Relaxed structures: C2/m MgV2O6(201) on Fm-3m HfO2(111)

1 cell of MgV2O6(201) on 3 of HfO2(111), with [010] along [10-1]; the film is strained by +2.7% and −2.4% in the plane and +0.0% along its normal. The learned potential PET-MAD placed the film on the substrate, for up to three pairs of terminations. DFT then relaxed up to 6 Å on each side of the interface, with the rest of the substrate held and the rest of the film rigid, and the same atoms of each slab alone.

The strained slab of C2/m MgV2O6(201) alone (7 Mg, 42 O and 14 V atoms), relaxed in r2SCAN+rVV10:
63
Lattice="3.5624 0 0 -1.7812 9.2553 0 0 0 34.56" pbc="T T F"
O 1.783 2.265 6.626
O 0.001 6.816 7.816
V 1.783 2.705 8.134
O 1.782 4.839 8.212
O 0.001 3.299 8.388
V 0 5.314 8.54
Mg 0.001 8.523 8.831
O 1.782 1.217 9.036
O 1.782 8.197 9.715
O 0 5.633 10.188
O 1.782 3.342 10.712
O 0.001 1.326 11.256
V 1.782 1.862 11.424
Mg 1.783 5.197 11.355
V 1.78 8.531 11.383
O 0.001 8.98 11.496
O 1.782 7.037 12.123
O 0.001 4.725 12.62
O 1.782 2.146 13.079
O 1.782 9.104 13.624
V 0.001 5.05 14.242
O 0.001 7.113 14.193
Mg 0.001 1.703 14.322
V 1.783 7.612 14.401
O 1.782 5.548 14.45
O 0.001 3.557 15.02
O 1.782 1.259 15.565
O 1.782 7.939 16.041
O 0 5.642 16.586
V 1.782 1.587 17.205
O 1.782 3.651 17.155
Mg 0.001 7.496 17.284
O 0.001 2.086 17.413
V 0.001 4.15 17.363
O 1.782 0.095 17.982
O 1.782 7.052 18.527
O 0.001 4.477 19.003
O 1.782 2.18 19.549
O 0.001 0.189 20.117
Mg 1.782 4.034 20.246
V 1.782 7.381 20.167
V 1.783 0.688 20.326
O 0.001 7.879 20.375
O 1.782 5.888 20.944
O 0.001 3.59 21.49
O 1.782 1.015 21.966
O 1.781 7.954 22.452
V 0.001 3.885 23.142
O 0.001 6.022 23.087
Mg 0.001 0.553 23.198
V 1.781 6.463 23.195
O 1.782 4.42 23.312
O 0 2.408 23.85
O 1.782 0.106 24.387
O 1.782 6.804 24.86
O 0 4.52 25.546
Mg 0 6.471 25.728
V 1.78 0.42 26.033
O 1.783 2.434 26.212
O 0.003 0.887 26.362
V 0 3.034 26.445
O 0.003 8.17 26.75
O 0.001 3.46 27.954
